Relaxed structures: Fm-3m Al(100) on P42/nmc HfO2(100)

9 cells of Al(100) on 4 of HfO2(100), with [01-2] along [021]; the film is strained by +4.4% and −1.2% in the plane and −1.5% along its normal. The learned potential PET-MAD placed the film on the substrate, for up to three pairs of terminations. DFT then relaxed up to 6 Å on each side of the interface, with the rest of the substrate held and the rest of the film rigid, and the same atoms of each slab alone.

The interface (Al54Hf44O88), relaxed in r2SCAN+rVV10:
186
Lattice="7.1284 5.1523 0 -7.1284 5.1523 0 0 0 44.8" pbc="T T F"
O -5.346 6.063 7.09
O -1.782 6.063 7.09
O 1.782 6.063 7.09
O 5.346 6.063 7.09
O -1.783 3.343 7.156
O 1.781 3.343 7.156
O -1.783 8.495 7.156
O 1.781 8.495 7.156
Hf -0.001 2.046 7.431
Hf -3.565 7.199 7.431
Hf -0.001 7.199 7.431
Hf 3.564 7.199 7.431
Hf -5.346 4.676 8.695
Hf -1.782 4.676 8.695
Hf 1.782 4.676 8.695
Hf 5.347 4.676 8.695
O 0.001 0.693 8.943
O -3.563 5.846 8.943
O 0.001 5.846 8.943
O 3.565 5.846 8.943
O -3.565 3.313 8.989
O -0.001 3.313 8.989
O 3.563 3.313 8.989
O -0.001 8.465 8.989
O -5.348 4.135 10.755
O -1.784 4.135 10.755
O 1.78 4.135 10.755
O 5.345 4.135 10.755
O -1.782 1.568 10.912
O 1.783 1.568 10.912
Hf 0.002 2.522 10.922
O -1.782 6.72 10.912
O 1.783 6.72 10.912
Hf -3.562 7.675 10.922
Hf 0.002 7.675 10.922
Hf 3.566 7.675 10.922
O 0 1.038 12.595
O -3.564 3.615 12.595
O 0 3.615 12.595
O 3.564 3.615 12.595
Hf -5.346 5.152 12.595
Hf -1.782 5.152 12.595
Hf 1.782 5.152 12.595
Hf 5.346 5.152 12.595
O -3.564 6.191 12.595
O 0 6.191 12.595
O 3.564 6.191 12.595
O 0 8.767 12.595
O -1.782 1.538 14.377
O 1.782 1.538 14.377
Hf -3.564 2.576 14.377
Hf 0 2.576 14.377
Hf 3.564 2.576 14.377
O -5.346 4.114 14.377
O -1.782 4.114 14.377
O 1.782 4.114 14.377
O 5.346 4.114 14.377
O -1.782 6.69 14.377
O 1.782 6.69 14.377
Hf 0 7.729 14.377
O 0 1.038 16.159
O -3.564 3.615 16.159
O 0 3.615 16.159
O 3.564 3.615 16.159
Hf -5.346 5.152 16.159
Hf -1.782 5.152 16.159
Hf 1.782 5.152 16.159
Hf 5.346 5.152 16.159
O -3.564 6.191 16.159
O 0 6.191 16.159
O 3.564 6.191 16.159
O 0 8.767 16.159
O -1.782 1.538 17.941
O 1.782 1.538 17.941
Hf -3.564 2.576 17.941
Hf 0 2.576 17.941
Hf 3.564 2.576 17.941
O -5.346 4.114 17.941
O -1.782 4.114 17.941
O 1.782 4.114 17.941
O 5.346 4.114 17.941
O -1.782 6.69 17.941
O 1.782 6.69 17.941
Hf 0 7.729 17.941
O 0 1.038 19.723
O -3.564 3.615 19.723
O 0 3.615 19.723
O 3.564 3.615 19.723
Hf -5.346 5.152 19.723
Hf -1.782 5.152 19.723
Hf 1.782 5.152 19.723
Hf 5.346 5.152 19.723
O -3.564 6.191 19.723
O 0 6.191 19.723
O 3.564 6.191 19.723
O 0 8.767 19.723
O -1.708 1.546 21.488
Hf 0.039 2.579 21.472
Hf 3.562 2.622 21.509
O -5.344 4.12 21.524
O -1.803 4.102 21.503
O 1.816 4.119 21.5
O 5.314 4.099 21.5
O -1.802 6.669 21.541
O 1.714 6.711 21.489
Hf -0.027 7.731 21.493
Hf 3.562 7.671 21.546
O 1.811 1.52 21.562
O 3.576 6.044 22.942
O 0.022 3.622 23.233
O -3.563 3.613 23.342
Hf -5.303 5.115 23.301
Hf -1.79 5.088 23.267
Hf 5.336 5.139 23.311
O -0.041 8.769 23.287
O 0.046 1.03 23.401
O 3.53 3.599 23.356
Hf 1.793 5.154 23.373
O -3.53 6.197 23.45
O -0.061 6.185 23.41
O 1.944 6.779 24.77
O -1.925 1.519 24.919
Hf -0.013 2.524 24.976
Hf 0.123 7.684 25.022
O -5.448 4.115 25.127
O -1.657 4.075 25.084
Hf -3.508 7.728 25.103
O 1.681 4.06 25.18
O 5.288 4.112 25.163
O 1.829 1.484 25.27
Hf -3.563 2.775 25.301
O -1.759 6.653 25.378
Al -1.375 5.213 26.531
Al 5.432 5.426 26.473
Al -5.632 5.297 26.56
Al 1.26 4.657 26.919
Al 3.152 6.469 27.791
Al -0.472 2.419 27.898
Al -3.385 4.109 27.896
Al 3.44 3.111 28.001
Al 0.203 8.466 27.954
Al -0.988 4.434 29.705
Al -0.138 0.343 29.755
Al 1.438 2.657 29.801
Al -3.369 6.112 29.77
Al 0.69 6.565 29.772
Al -1.724 8.363 29.841
Al -2.489 2.079 29.886
Al -4.986 3.773 29.915
Al 3.067 4.929 29.949
Al -2.906 4.09 31.742
Al 1.031 4.637 31.727
Al -5.308 5.79 31.721
Al -1.341 6.349 31.706
Al -0.517 2.365 31.754
Al 3.424 2.909 31.804
Al 5.047 5.211 31.75
Al 2.608 6.956 31.774
Al 0.218 8.632 31.794
Al -0.144 0.356 33.763
Al -2.52 2.074 33.763
Al 1.44 2.646 33.763
Al -4.896 3.791 33.763
Al -0.936 4.363 33.763
Al 3.024 4.936 33.763
Al -3.312 6.081 33.763
Al 0.648 6.653 33.763
Al -1.728 8.371 33.763
Al -0.539 2.358 35.748
Al 3.421 2.93 35.748
Al -2.915 4.075 35.748
Al 1.045 4.648 35.748
Al 5.005 5.221 35.748
Al -5.292 5.793 35.748
Al -1.331 6.365 35.748
Al 2.629 6.938 35.748
Al 0.253 8.655 35.748
Al -0.142 0.354 37.754
Al -2.518 2.071 37.754
Al 1.442 2.644 37.754
Al -4.895 3.789 37.754
Al -0.934 4.361 37.754
Al 3.026 4.934 37.754
Al -3.311 6.079 37.754
Al 0.65 6.651 37.754
Al -1.726 8.369 37.754

The strained slab of Fm-3m Al(100) alone (Al54), relaxed in r2SCAN+rVV10:
54
Lattice="7.1284 5.1523 0 -7.1284 5.1523 0 0 0 23.04" pbc="T T F"
Al -0.523 2.337 6.533
Al 3.437 2.91 6.533
Al -2.899 4.055 6.533
Al 1.061 4.627 6.533
Al 5.021 5.2 6.533
Al -5.275 5.772 6.533
Al -1.315 6.345 6.533
Al 2.645 6.917 6.533
Al 0.269 8.635 6.533
Al -0.127 0.334 8.531
Al -2.503 2.051 8.531
Al 1.457 2.624 8.531
Al -4.879 3.769 8.531
Al -0.919 4.341 8.531
Al 3.041 4.914 8.531
Al -3.295 6.059 8.531
Al 0.665 6.631 8.531
Al -1.711 8.348 8.531
Al -0.523 2.337 10.49
Al 3.437 2.91 10.49
Al -2.899 4.055 10.49
Al 1.061 4.628 10.49
Al 5.021 5.2 10.49
Al -5.276 5.772 10.49
Al -1.315 6.345 10.49
Al 2.645 6.917 10.49
Al 0.269 8.635 10.49
Al -0.128 0.334 12.517
Al -2.504 2.051 12.517
Al 1.456 2.624 12.517
Al -4.88 3.769 12.517
Al -0.92 4.341 12.517
Al 3.04 4.914 12.517
Al -3.296 6.059 12.517
Al 0.664 6.631 12.517
Al -1.712 8.349 12.517
Al -0.523 2.336 14.502
Al 3.437 2.908 14.502
Al -2.899 4.053 14.502
Al 1.061 4.626 14.502
Al 5.021 5.199 14.502
Al -5.275 5.771 14.502
Al -1.315 6.343 14.502
Al 2.645 6.916 14.502
Al 0.269 8.633 14.502
Al -0.126 0.332 16.508
Al -2.502 2.05 16.508
Al 1.458 2.622 16.508
Al -4.878 3.767 16.508
Al -0.918 4.339 16.508
Al 3.042 4.912 16.508
Al -3.294 6.057 16.508
Al 0.666 6.629 16.508
Al -1.71 8.347 16.508
